Relaxed structures from a DFT study of the reaction Si2H6(g) + H* → SiH3* + SiH4(g) (exchange with a surface group; the molecule's Si atom gives one of its own H atoms to the leaving group, and takes the surface's) at a surface Si atom at a step's edge on H-covered Si(001)-2×1 with unrebonded SB steps

They can include metastable forms and reference structures, such as a clean host or a free molecule. Learned potentials proposed many of the starting structures, and made any amorphous part.

A slab (H106Si206), relaxed in r2SCAN+rVV10 with the first 128 atoms held:
312
Lattice="15.3748 0 0 0 30.7495 0 0 0 27.5" pbc="T T F"
H 1.922 0.789 6
H 5.766 0.789 6
H 9.609 0.789 6
H 13.453 0.789 6
H 1.922 3.055 6
H 5.766 3.055 6
H 9.609 3.055 6
H 13.453 3.055 6
H 1.922 4.633 6
H 5.766 4.633 6
H 9.609 4.633 6
H 13.453 4.633 6
H 1.922 6.899 6
H 5.766 6.899 6
H 9.609 6.899 6
H 13.453 6.899 6
H 1.922 8.476 6
H 5.766 8.476 6
H 9.609 8.476 6
H 13.453 8.476 6
H 1.922 10.742 6
H 5.766 10.742 6
H 9.609 10.742 6
H 13.453 10.742 6
H 1.922 12.32 6
H 5.766 12.32 6
H 9.609 12.32 6
H 13.453 12.32 6
H 1.922 14.586 6
H 5.766 14.586 6
H 9.609 14.586 6
H 13.453 14.586 6
H 1.922 16.164 6
H 5.766 16.164 6
H 9.609 16.164 6
H 13.453 16.164 6
H 1.922 18.43 6
H 5.766 18.43 6
H 9.609 18.43 6
H 13.453 18.43 6
H 1.922 20.007 6
H 5.766 20.007 6
H 9.609 20.007 6
H 13.453 20.007 6
H 1.922 22.273 6
H 5.766 22.273 6
H 9.609 22.273 6
H 13.453 22.273 6
H 1.922 23.851 6
H 5.766 23.851 6
H 9.609 23.851 6
H 13.453 23.851 6
H 1.922 26.117 6
H 5.766 26.117 6
H 9.609 26.117 6
H 13.453 26.117 6
H 1.922 27.695 6
H 5.766 27.695 6
H 9.609 27.695 6
H 13.453 27.695 6
H 1.922 29.961 6
H 5.766 29.961 6
H 9.609 29.961 6
H 13.453 29.961 6
Si 1.922 1.922 6.968
Si 5.766 1.922 6.968
Si 9.609 1.922 6.968
Si 13.453 1.922 6.968
Si 1.922 5.766 6.968
Si 5.766 5.766 6.968
Si 9.609 5.766 6.968
Si 13.453 5.766 6.968
Si 1.922 9.609 6.968
Si 5.766 9.609 6.968
Si 9.609 9.609 6.968
Si 13.453 9.609 6.968
Si 1.922 13.453 6.968
Si 5.766 13.453 6.968
Si 9.609 13.453 6.968
Si 13.453 13.453 6.968
Si 1.922 17.297 6.968
Si 5.766 17.297 6.968
Si 9.609 17.297 6.968
Si 13.453 17.297 6.968
Si 1.922 21.14 6.968
Si 5.766 21.14 6.968
Si 9.609 21.14 6.968
Si 13.453 21.14 6.968
Si 1.922 24.984 6.968
Si 5.766 24.984 6.968
Si 9.609 24.984 6.968
Si 13.453 24.984 6.968
Si 1.922 28.828 6.968
Si 5.766 28.828 6.968
Si 9.609 28.828 6.968
Si 13.453 28.828 6.968
Si 0 1.922 8.327
Si 3.844 1.922 8.327
Si 7.687 1.922 8.327
Si 11.531 1.922 8.327
Si 0 5.766 8.327
Si 3.844 5.766 8.327
Si 7.687 5.766 8.327
Si 11.531 5.766 8.327
Si 0 9.609 8.327
Si 3.844 9.609 8.327
Si 7.687 9.609 8.327
Si 11.531 9.609 8.327
Si 0 13.453 8.327
Si 3.844 13.453 8.327
Si 7.687 13.453 8.327
Si 11.531 13.453 8.327
Si 0 17.297 8.327
Si 3.844 17.297 8.327
Si 7.687 17.297 8.327
Si 11.531 17.297 8.327
Si 0 21.14 8.327
Si 3.844 21.14 8.327
Si 7.687 21.14 8.327
Si 11.531 21.14 8.327
Si 0 24.984 8.327
Si 3.844 24.984 8.327
Si 7.687 24.984 8.327
Si 11.531 24.984 8.327
Si 0 28.828 8.327
Si 3.844 28.828 8.327
Si 7.687 28.828 8.327
Si 11.531 28.828 8.327
Si 0 0.002 9.624
Si 3.844 0.002 9.624
Si 7.687 0.002 9.624
Si 11.531 0.002 9.624
Si 0.001 7.686 9.625
Si 3.845 7.686 9.626
Si 7.687 7.686 9.625
Si 11.532 7.686 9.624
Si 0.001 3.844 9.746
Si 3.843 3.844 9.746
Si 7.688 3.844 9.746
Si 11.531 3.844 9.746
Si 3.86 11.513 9.714
Si 7.67 11.513 9.714
Si 11.549 11.513 9.713
Si 15.358 11.513 9.714
Si 3.862 15.372 9.685
Si 7.666 15.372 9.686
Si 11.553 15.373 9.684
Si 15.353 15.372 9.685
Si 3.878 19.218 9.683
Si 7.653 19.218 9.683
Si 11.565 19.218 9.683
Si 15.34 19.218 9.682
Si 3.864 23.065 9.687
Si 7.667 23.065 9.687
Si 11.551 23.065 9.687
Si 15.355 23.065 9.687
Si 3.861 26.923 9.715
Si 7.67 26.923 9.715
Si 11.548 26.923 9.715
Si 15.358 26.923 9.715
Si 1.922 0.021 10.932
Si 5.766 0.007 10.933
Si 9.609 0.021 10.932
Si 13.453 0.006 10.932
Si 1.923 7.667 10.932
Si 5.767 7.684 10.937
Si 9.61 7.667 10.931
Si 13.453 7.681 10.933
Si 9.61 11.443 11.049
Si 1.92 15.33 10.992
Si 9.612 15.332 10.988
Si 1.922 19.218 10.954
Si 9.609 19.217 10.955
Si 1.922 23.109 10.995
Si 9.609 23.108 10.995
Si 1.922 11.444 11.052
Si 5.765 11.517 11.14
Si 13.453 11.518 11.139
Si 5.762 15.385 11.099
Si 13.453 15.386 11.099
Si 5.765 19.216 11.126
Si 13.452 19.217 11.125
Si 5.766 23.05 11.1
Si 13.453 23.05 11.1
Si 5.765 26.918 11.141
Si 13.453 26.918 11.141
Si 1.922 26.993 11.052
Si 9.609 26.993 11.053
Si 1.922 3.844 11.154
Si 5.766 3.845 11.152
Si 9.61 3.844 11.154
Si 13.453 3.844 11.151
Si 1.919 13.386 12.33
Si 9.616 13.388 12.322
Si 1.921 17.286 12.268
Si 9.609 17.284 12.27
Si 1.922 21.15 12.268
Si 9.609 21.149 12.268
Si 1.922 25.054 12.335
Si 9.609 25.054 12.335
Si 1.922 1.831 12.416
Si 5.766 1.826 12.411
Si 9.609 1.831 12.416
Si 13.453 1.825 12.411
Si 1.923 5.857 12.417
Si 5.766 5.863 12.413
Si 9.61 5.857 12.416
Si 13.453 5.862 12.412
Si 1.922 9.489 12.399
Si 5.767 9.505 12.415
Si 9.611 9.489 12.397
Si 13.454 9.502 12.408
Si 1.922 28.949 12.399
Si 5.766 28.935 12.408
Si 9.609 28.949 12.399
Si 13.453 28.934 12.408
Si 5.758 13.48 12.493
Si 13.453 13.48 12.494
Si 5.764 17.292 12.524
Si 13.452 17.293 12.522
Si 5.765 21.14 12.522
Si 13.452 21.141 12.522
Si 5.766 24.955 12.496
Si 13.453 24.955 12.496
Si -0.001 1.21 13.629
Si 3.845 1.21 13.628
Si 7.687 1.21 13.629
Si 11.532 1.21 13.628
Si 0 6.478 13.629
Si 3.845 6.478 13.63
Si 7.688 6.478 13.63
Si 11.532 6.479 13.629
Si 0.001 8.889 13.624
Si 3.842 8.89 13.628
Si 7.693 8.89 13.626
Si 11.531 8.891 13.624
Si 0.001 29.548 13.624
Si 3.843 29.548 13.624
Si 7.688 29.548 13.624
Si 11.531 29.548 13.624
Si 7.761 13.48 13.745
Si 0.07 13.48 13.766
Si 3.765 13.477 13.768
Si 11.46 13.475 13.765
Si 0.11 17.297 13.761
Si 3.731 17.293 13.763
Si 7.797 17.288 13.764
Si 11.42 17.292 13.764
Si 0.11 21.138 13.761
Si 3.733 21.137 13.762
Si 7.798 21.134 13.762
Si 11.42 21.136 13.762
Si 0.071 24.956 13.769
Si 3.773 24.955 13.769
Si 7.758 24.953 13.769
Si 11.46 24.954 13.769
H 7.791 12.236 14.576
H 0.089 12.261 14.636
H 3.73 12.252 14.627
H 11.443 12.253 14.629
H 0.087 26.172 14.641
H 3.757 26.172 14.641
H 7.774 26.169 14.643
H 11.444 26.17 14.642
H 3.847 1.738 15.025
H 7.684 1.738 15.025
H 11.534 1.738 15.025
H 15.372 1.739 15.025
H 3.847 5.949 15.027
H 15.372 5.95 15.025
H 7.687 5.951 15.027
H 11.534 5.951 15.026
H 0.009 9.42 15.019
H 3.829 9.419 15.023
H 7.714 9.419 15.022
H 11.521 9.422 15.019
Si 0.713 15.386 14.996
Si 3.124 15.383 14.999
Si 8.407 15.373 14.997
Si 10.816 15.379 14.999
Si 0.717 19.217 14.979
Si 3.124 19.216 14.979
Si 8.405 19.212 14.98
Si 10.813 19.214 14.98
Si 0.716 23.048 14.996
Si 3.127 23.047 14.996
Si 8.403 23.045 14.996
Si 10.814 23.046 14.996
H 0.008 29.018 15.019
H 3.836 29.019 15.019
H 7.695 29.018 15.019
H 11.523 29.018 15.019
H 5.944 11.06 16.08
H 5.798 13.456 16.313
H 0.174 15.404 16.388
H 3.657 15.405 16.393
H 7.87 15.387 16.391
H 11.349 15.395 16.393
H 0.18 19.217 16.372
H 3.661 19.217 16.373
H 7.869 19.214 16.374
H 11.349 19.217 16.373
H 0.18 23.03 16.389
H 3.663 23.03 16.389
H 7.867 23.028 16.389
H 11.35 23.028 16.389
H 9.309 12.714 16.713
Si 6.156 12.195 17.013
Si 8.369 12.277 17.778
H 5.239 12.031 18.172
H 8.79 10.933 18.253
H 8.471 13.232 18.911

A slab (H106Si206), relaxed in r2SCAN+rVV10 with the first 128 atoms held:
312
Lattice="15.3748 0 0 0 30.7495 0 0 0 27.5" pbc="T T F"
H 1.922 0.789 6
H 5.766 0.789 6
H 9.609 0.789 6
H 13.453 0.789 6
H 1.922 3.055 6
H 5.766 3.055 6
H 9.609 3.055 6
H 13.453 3.055 6
H 1.922 4.633 6
H 5.766 4.633 6
H 9.609 4.633 6
H 13.453 4.633 6
H 1.922 6.899 6
H 5.766 6.899 6
H 9.609 6.899 6
H 13.453 6.899 6
H 1.922 8.476 6
H 5.766 8.476 6
H 9.609 8.476 6
H 13.453 8.476 6
H 1.922 10.742 6
H 5.766 10.742 6
H 9.609 10.742 6
H 13.453 10.742 6
H 1.922 12.32 6
H 5.766 12.32 6
H 9.609 12.32 6
H 13.453 12.32 6
H 1.922 14.586 6
H 5.766 14.586 6
H 9.609 14.586 6
H 13.453 14.586 6
H 1.922 16.164 6
H 5.766 16.164 6
H 9.609 16.164 6
H 13.453 16.164 6
H 1.922 18.43 6
H 5.766 18.43 6
H 9.609 18.43 6
H 13.453 18.43 6
H 1.922 20.007 6
H 5.766 20.007 6
H 9.609 20.007 6
H 13.453 20.007 6
H 1.922 22.273 6
H 5.766 22.273 6
H 9.609 22.273 6
H 13.453 22.273 6
H 1.922 23.851 6
H 5.766 23.851 6
H 9.609 23.851 6
H 13.453 23.851 6
H 1.922 26.117 6
H 5.766 26.117 6
H 9.609 26.117 6
H 13.453 26.117 6
H 1.922 27.695 6
H 5.766 27.695 6
H 9.609 27.695 6
H 13.453 27.695 6
H 1.922 29.961 6
H 5.766 29.961 6
H 9.609 29.961 6
H 13.453 29.961 6
Si 1.922 1.922 6.968
Si 5.766 1.922 6.968
Si 9.609 1.922 6.968
Si 13.453 1.922 6.968
Si 1.922 5.766 6.968
Si 5.766 5.766 6.968
Si 9.609 5.766 6.968
Si 13.453 5.766 6.968
Si 1.922 9.609 6.968
Si 5.766 9.609 6.968
Si 9.609 9.609 6.968
Si 13.453 9.609 6.968
Si 1.922 13.453 6.968
Si 5.766 13.453 6.968
Si 9.609 13.453 6.968
Si 13.453 13.453 6.968
Si 1.922 17.297 6.968
Si 5.766 17.297 6.968
Si 9.609 17.297 6.968
Si 13.453 17.297 6.968
Si 1.922 21.14 6.968
Si 5.766 21.14 6.968
Si 9.609 21.14 6.968
Si 13.453 21.14 6.968
Si 1.922 24.984 6.968
Si 5.766 24.984 6.968
Si 9.609 24.984 6.968
Si 13.453 24.984 6.968
Si 1.922 28.828 6.968
Si 5.766 28.828 6.968
Si 9.609 28.828 6.968
Si 13.453 28.828 6.968
Si 0 1.922 8.327
Si 3.844 1.922 8.327
Si 7.687 1.922 8.327
Si 11.531 1.922 8.327
Si 0 5.766 8.327
Si 3.844 5.766 8.327
Si 7.687 5.766 8.327
Si 11.531 5.766 8.327
Si 0 9.609 8.327
Si 3.844 9.609 8.327
Si 7.687 9.609 8.327
Si 11.531 9.609 8.327
Si 0 13.453 8.327
Si 3.844 13.453 8.327
Si 7.687 13.453 8.327
Si 11.531 13.453 8.327
Si 0 17.297 8.327
Si 3.844 17.297 8.327
Si 7.687 17.297 8.327
Si 11.531 17.297 8.327
Si 0 21.14 8.327
Si 3.844 21.14 8.327
Si 7.687 21.14 8.327
Si 11.531 21.14 8.327
Si 0 24.984 8.327
Si 3.844 24.984 8.327
Si 7.687 24.984 8.327
Si 11.531 24.984 8.327
Si 0 28.828 8.327
Si 3.844 28.828 8.327
Si 7.687 28.828 8.327
Si 11.531 28.828 8.327
Si 0 0.002 9.624
Si 3.844 0.002 9.624
Si 7.688 0.002 9.624
Si 11.531 0.002 9.624
Si -0.001 7.685 9.623
Si 3.846 7.686 9.626
Si 7.686 7.686 9.625
Si 11.533 7.685 9.623
Si 0.001 3.844 9.745
Si 3.844 3.844 9.746
Si 7.687 3.844 9.746
Si 11.531 3.844 9.745
Si 3.861 11.513 9.715
Si 7.67 11.513 9.715
Si 11.549 11.514 9.713
Si 15.357 11.514 9.713
Si 3.865 15.371 9.687
Si 7.666 15.371 9.687
Si 11.552 15.372 9.685
Si 15.354 15.372 9.685
Si 3.878 19.218 9.682
Si 7.653 19.218 9.682
Si 11.565 19.218 9.682
Si 15.341 19.218 9.682
Si 3.864 23.065 9.687
Si 7.667 23.065 9.686
Si 11.551 23.065 9.687
Si 15.355 23.065 9.687
Si 3.861 26.923 9.714
Si 7.67 26.923 9.714
Si 11.548 26.923 9.714
Si 15.358 26.923 9.714
Si 1.922 0.021 10.932
Si 5.766 0.007 10.932
Si 9.609 0.021 10.932
Si 13.453 0.006 10.932
Si 1.921 7.665 10.929
Si 5.766 7.682 10.94
Si 9.611 7.665 10.928
Si 13.453 7.681 10.933
Si 1.921 11.446 11.049
Si 9.61 11.446 11.049
Si 1.921 15.33 10.991
Si 9.61 15.33 10.991
Si 1.922 19.218 10.953
Si 9.609 19.218 10.954
Si 1.922 23.109 10.995
Si 9.609 23.109 10.995
Si 5.766 11.517 11.143
Si 13.453 11.518 11.14
Si 5.765 15.382 11.103
Si 13.453 15.386 11.1
Si 5.765 19.217 11.125
Si 13.453 19.218 11.125
Si 5.765 23.051 11.1
Si 13.453 23.051 11.1
Si 5.766 26.919 11.14
Si 13.453 26.919 11.14
Si 1.922 26.994 11.052
Si 9.609 26.994 11.052
Si 1.922 3.844 11.153
Si 5.766 3.846 11.154
Si 9.609 3.843 11.153
Si 13.453 3.844 11.151
Si 1.919 13.387 12.329
Si 9.611 13.386 12.329
Si 1.922 17.287 12.268
Si 9.609 17.286 12.269
Si 1.922 21.15 12.268
Si 9.609 21.15 12.268
Si 1.922 25.054 12.334
Si 9.609 25.055 12.334
Si 1.922 1.831 12.416
Si 5.766 1.826 12.412
Si 9.609 1.831 12.417
Si 13.453 1.826 12.411
Si 1.922 5.857 12.415
Si 5.765 5.863 12.42
Si 9.61 5.857 12.413
Si 13.453 5.862 12.412
Si 1.919 9.488 12.392
Si 5.766 9.505 12.418
Si 9.613 9.488 12.391
Si 13.453 9.503 12.407
Si 1.922 28.949 12.399
Si 5.766 28.935 12.407
Si 9.609 28.95 12.399
Si 13.453 28.935 12.407
Si 5.765 13.476 12.502
Si 13.453 13.481 12.495
Si 5.765 17.293 12.523
Si 13.453 17.294 12.522
Si 5.766 21.141 12.522
Si 13.453 21.142 12.522
Si 5.765 24.955 12.496
Si 13.453 24.955 12.496
Si -0.001 1.21 13.628
Si 3.845 1.21 13.629
Si 7.687 1.21 13.629
Si 11.532 1.21 13.629
Si 0 6.478 13.628
Si 3.84 6.478 13.634
Si 7.692 6.477 13.632
Si 11.531 6.478 13.628
Si 0.001 8.889 13.622
Si 3.835 8.89 13.62
Si 7.697 8.888 13.62
Si 11.53 8.89 13.622
Si 0 29.548 13.624
Si 3.843 29.548 13.624
Si 7.688 29.548 13.624
Si 11.531 29.548 13.624
Si 0.071 13.48 13.767
Si 3.765 13.478 13.766
Si 7.765 13.477 13.766
Si 11.459 13.48 13.767
Si 0.111 17.297 13.761
Si 3.733 17.295 13.762
Si 7.798 17.295 13.763
Si 11.42 17.296 13.762
Si 0.111 21.138 13.761
Si 3.733 21.138 13.761
Si 7.798 21.137 13.761
Si 11.42 21.138 13.761
Si 0.071 24.956 13.769
Si 3.773 24.956 13.769
Si 7.758 24.956 13.768
Si 11.46 24.956 13.769
H 0.091 12.261 14.636
H 3.725 12.256 14.628
H 7.804 12.255 14.628
H 11.44 12.261 14.636
H 0.087 26.173 14.64
H 3.757 26.172 14.641
H 7.775 26.172 14.641
H 11.444 26.173 14.64
H 3.847 1.738 15.025
H 7.685 1.738 15.026
H 11.535 1.739 15.025
H 15.371 1.739 15.025
H -0.001 5.95 15.025
H 3.831 5.948 15.03
H 7.7 5.946 15.027
H 11.532 5.95 15.024
H 0.012 9.42 15.017
H 3.802 9.434 15.01
H 7.736 9.427 15.011
H 11.519 9.421 15.017
Si 0.715 15.386 14.996
Si 3.126 15.384 14.997
Si 8.404 15.383 14.998
Si 10.816 15.386 14.997
Si 0.718 19.217 14.979
Si 3.125 19.217 14.979
Si 8.405 19.216 14.98
Si 10.813 19.217 14.979
Si 0.716 23.049 14.996
Si 3.128 23.048 14.996
Si 8.403 23.048 14.996
Si 10.815 23.048 14.996
H 0.008 29.018 15.019
H 3.836 29.018 15.019
H 7.695 29.019 15.019
H 11.523 29.018 15.019
H 5.644 11.309 15.919
H 5.852 7.705 16.192
H 0.178 15.404 16.389
H 3.663 15.401 16.389
H 7.867 15.4 16.39
H 11.353 15.404 16.389
H 0.181 19.218 16.373
H 3.662 19.217 16.373
H 7.869 19.218 16.373
H 11.35 19.218 16.373
H 0.18 23.03 16.389
H 3.663 23.03 16.389
H 7.868 23.03 16.389
H 11.35 23.03 16.389
Si 6.107 10.722 17.202
H 7.586 10.842 17.271
Si 5.45 8.485 17.391
H 3.977 8.384 17.545
H 5.52 11.509 18.319
H 6.094 7.875 18.584

A slab (H106Si206), relaxed in r2SCAN+rVV10 with the first 128 atoms held:
312
Lattice="15.3748 0 0 0 30.7495 0 0 0 27.5" pbc="T T F"
H 1.922 0.789 6
H 5.766 0.789 6
H 9.609 0.789 6
H 13.453 0.789 6
H 1.922 3.055 6
H 5.766 3.055 6
H 9.609 3.055 6
H 13.453 3.055 6
H 1.922 4.633 6
H 5.766 4.633 6
H 9.609 4.633 6
H 13.453 4.633 6
H 1.922 6.899 6
H 5.766 6.899 6
H 9.609 6.899 6
H 13.453 6.899 6
H 1.922 8.476 6
H 5.766 8.476 6
H 9.609 8.476 6
H 13.453 8.476 6
H 1.922 10.742 6
H 5.766 10.742 6
H 9.609 10.742 6
H 13.453 10.742 6
H 1.922 12.32 6
H 5.766 12.32 6
H 9.609 12.32 6
H 13.453 12.32 6
H 1.922 14.586 6
H 5.766 14.586 6
H 9.609 14.586 6
H 13.453 14.586 6
H 1.922 16.164 6
H 5.766 16.164 6
H 9.609 16.164 6
H 13.453 16.164 6
H 1.922 18.43 6
H 5.766 18.43 6
H 9.609 18.43 6
H 13.453 18.43 6
H 1.922 20.007 6
H 5.766 20.007 6
H 9.609 20.007 6
H 13.453 20.007 6
H 1.922 22.273 6
H 5.766 22.273 6
H 9.609 22.273 6
H 13.453 22.273 6
H 1.922 23.851 6
H 5.766 23.851 6
H 9.609 23.851 6
H 13.453 23.851 6
H 1.922 26.117 6
H 5.766 26.117 6
H 9.609 26.117 6
H 13.453 26.117 6
H 1.922 27.695 6
H 5.766 27.695 6
H 9.609 27.695 6
H 13.453 27.695 6
H 1.922 29.961 6
H 5.766 29.961 6
H 9.609 29.961 6
H 13.453 29.961 6
Si 1.922 1.922 6.968
Si 5.766 1.922 6.968
Si 9.609 1.922 6.968
Si 13.453 1.922 6.968
Si 1.922 5.766 6.968
Si 5.766 5.766 6.968
Si 9.609 5.766 6.968
Si 13.453 5.766 6.968
Si 1.922 9.609 6.968
Si 5.766 9.609 6.968
Si 9.609 9.609 6.968
Si 13.453 9.609 6.968
Si 1.922 13.453 6.968
Si 5.766 13.453 6.968
Si 9.609 13.453 6.968
Si 13.453 13.453 6.968
Si 1.922 17.297 6.968
Si 5.766 17.297 6.968
Si 9.609 17.297 6.968
Si 13.453 17.297 6.968
Si 1.922 21.14 6.968
Si 5.766 21.14 6.968
Si 9.609 21.14 6.968
Si 13.453 21.14 6.968
Si 1.922 24.984 6.968
Si 5.766 24.984 6.968
Si 9.609 24.984 6.968
Si 13.453 24.984 6.968
Si 1.922 28.828 6.968
Si 5.766 28.828 6.968
Si 9.609 28.828 6.968
Si 13.453 28.828 6.968
Si 0 1.922 8.327
Si 3.844 1.922 8.327
Si 7.687 1.922 8.327
Si 11.531 1.922 8.327
Si 0 5.766 8.327
Si 3.844 5.766 8.327
Si 7.687 5.766 8.327
Si 11.531 5.766 8.327
Si 0 9.609 8.327
Si 3.844 9.609 8.327
Si 7.687 9.609 8.327
Si 11.531 9.609 8.327
Si 0 13.453 8.327
Si 3.844 13.453 8.327
Si 7.687 13.453 8.327
Si 11.531 13.453 8.327
Si 0 17.297 8.327
Si 3.844 17.297 8.327
Si 7.687 17.297 8.327
Si 11.531 17.297 8.327
Si 0 21.14 8.327
Si 3.844 21.14 8.327
Si 7.687 21.14 8.327
Si 11.531 21.14 8.327
Si 0 24.984 8.327
Si 3.844 24.984 8.327
Si 7.687 24.984 8.327
Si 11.531 24.984 8.327
Si 0 28.828 8.327
Si 3.844 28.828 8.327
Si 7.687 28.828 8.327
Si 11.531 28.828 8.327
Si 0 0.002 9.624
Si 3.844 0.002 9.624
Si 7.687 0.002 9.624
Si 11.531 0.002 9.624
Si 0 7.686 9.624
Si 3.844 7.686 9.625
Si 7.686 7.686 9.626
Si 11.53 7.686 9.625
Si 0.001 3.844 9.746
Si 3.843 3.844 9.746
Si 7.688 3.844 9.746
Si 11.53 3.844 9.746
Si 3.861 11.513 9.714
Si 7.671 11.513 9.714
Si 11.548 11.513 9.714
Si 15.357 11.513 9.713
Si 3.866 15.371 9.686
Si 7.668 15.372 9.685
Si 11.553 15.372 9.685
Si 15.353 15.373 9.684
Si 3.878 19.218 9.683
Si 7.653 19.218 9.683
Si 11.566 19.218 9.682
Si 15.342 19.218 9.683
Si 3.864 23.065 9.687
Si 7.667 23.065 9.687
Si 11.551 23.065 9.687
Si 15.355 23.065 9.687
Si 3.861 26.923 9.715
Si 7.67 26.923 9.715
Si 11.548 26.923 9.715
Si 15.358 26.923 9.715
Si 1.922 0.021 10.932
Si 5.766 0.007 10.932
Si 9.609 0.021 10.932
Si 13.453 0.006 10.932
Si 1.921 7.668 10.932
Si 5.764 7.684 10.936
Si 9.608 7.668 10.933
Si 13.452 7.681 10.932
Si 1.921 11.444 11.049
Si 1.92 15.333 10.987
Si 9.611 15.331 10.99
Si 1.923 19.217 10.955
Si 9.609 19.218 10.954
Si 1.922 23.108 10.995
Si 9.609 23.109 10.995
Si 9.61 11.445 11.052
Si 5.766 11.517 11.14
Si 13.453 11.517 11.139
Si 5.769 15.384 11.101
Si 13.453 15.385 11.099
Si 5.766 19.216 11.127
Si 13.454 19.218 11.125
Si 5.766 23.05 11.1
Si 13.453 23.05 11.1
Si 5.765 26.918 11.141
Si 13.453 26.919 11.141
Si 1.922 26.993 11.053
Si 9.609 26.994 11.053
Si 1.922 3.844 11.154
Si 5.765 3.845 11.152
Si 9.609 3.844 11.154
Si 13.453 3.844 11.151
Si 1.916 13.389 12.32
Si 9.612 13.388 12.328
Si 1.923 17.284 12.27
Si 9.61 17.286 12.268
Si 1.922 21.149 12.268
Si 9.609 21.15 12.268
Si 1.922 25.053 12.335
Si 9.609 25.054 12.335
Si 1.922 1.831 12.416
Si 5.765 1.826 12.411
Si 9.609 1.831 12.416
Si 13.453 1.826 12.411
Si 1.921 5.857 12.417
Si 5.765 5.863 12.414
Si 9.608 5.857 12.417
Si 13.452 5.862 12.412
Si 1.92 9.49 12.398
Si 5.764 9.505 12.414
Si 9.608 9.489 12.4
Si 13.452 9.502 12.407
Si 1.922 28.949 12.399
Si 5.766 28.935 12.407
Si 9.609 28.95 12.399
Si 13.453 28.935 12.408
Si 5.772 13.478 12.496
Si 13.453 13.48 12.493
Si 5.766 17.291 12.525
Si 13.455 17.293 12.521
Si 5.766 21.14 12.523
Si 13.453 21.141 12.522
Si 5.766 24.954 12.496
Si 13.453 24.955 12.496
Si -0.001 1.21 13.629
Si 3.844 1.21 13.629
Si 7.687 1.21 13.629
Si 11.532 1.21 13.628
Si 3.843 6.479 13.63
Si 7.686 6.479 13.63
Si 11.531 6.478 13.629
Si 15.373 6.478 13.629
Si -0.001 8.89 13.624
Si 3.838 8.892 13.626
Si 7.689 8.891 13.628
Si 11.53 8.89 13.624
Si 0 29.548 13.624
Si 3.843 29.548 13.624
Si 7.688 29.548 13.624
Si 11.531 29.548 13.624
Si 3.768 13.478 13.746
Si 0.071 13.475 13.764
Si 7.768 13.477 13.768
Si 11.461 13.479 13.765
Si 0.112 17.29 13.762
Si 3.733 17.288 13.766
Si 7.8 17.292 13.763
Si 11.422 17.297 13.76
Si 0.111 21.135 13.761
Si 3.733 21.134 13.762
Si 7.799 21.136 13.762
Si 11.421 21.138 13.761
Si 0.071 24.954 13.769
Si 3.773 24.953 13.769
Si 7.758 24.955 13.769
Si 11.46 24.956 13.769
H 0.09 12.25 14.624
H 3.732 12.237 14.581
H 7.809 12.249 14.622
H 11.441 12.261 14.634
H 0.088 26.17 14.642
H 3.757 26.169 14.643
H 7.775 26.171 14.641
H 11.444 26.173 14.64
H 3.847 1.738 15.025
H 7.684 1.738 15.025
H 11.534 1.738 15.025
H 15.371 1.738 15.025
H 3.845 5.952 15.027
H 7.684 5.95 15.027
H 11.534 5.951 15.026
H 15.371 5.951 15.026
H 0.007 9.42 15.019
H 3.819 9.42 15.022
H 7.7 9.421 15.024
H 11.523 9.42 15.019
Si 0.713 15.378 14.999
Si 3.123 15.372 14.998
Si 8.41 15.382 14.999
Si 10.82 15.386 14.995
Si 0.718 19.213 14.979
Si 3.125 19.212 14.98
Si 8.407 19.215 14.979
Si 10.814 19.217 14.979
Si 0.716 23.046 14.996
Si 3.128 23.045 14.996
Si 8.404 23.047 14.996
Si 10.815 23.048 14.996
H 0.008 29.018 15.019
H 3.836 29.018 15.019
H 7.695 29.019 15.019
H 11.523 29.019 15.019
H 5.65 11.051 16.045
H 5.793 13.451 16.253
H 0.17 15.404 16.388
H 3.661 15.384 16.391
H 7.879 15.404 16.394
H 11.359 15.404 16.387
H 0.181 19.215 16.372
H 3.661 19.214 16.374
H 7.871 19.216 16.373
H 11.351 19.217 16.372
H 0.18 23.028 16.389
H 3.663 23.028 16.389
H 7.868 23.03 16.389
H 11.351 23.03 16.389
H 2.326 12.564 16.811
Si 5.493 12.191 16.983
Si 3.33 12.275 17.869
H 6.486 12.043 18.078
H 2.985 10.977 18.503
H 3.246 13.344 18.896
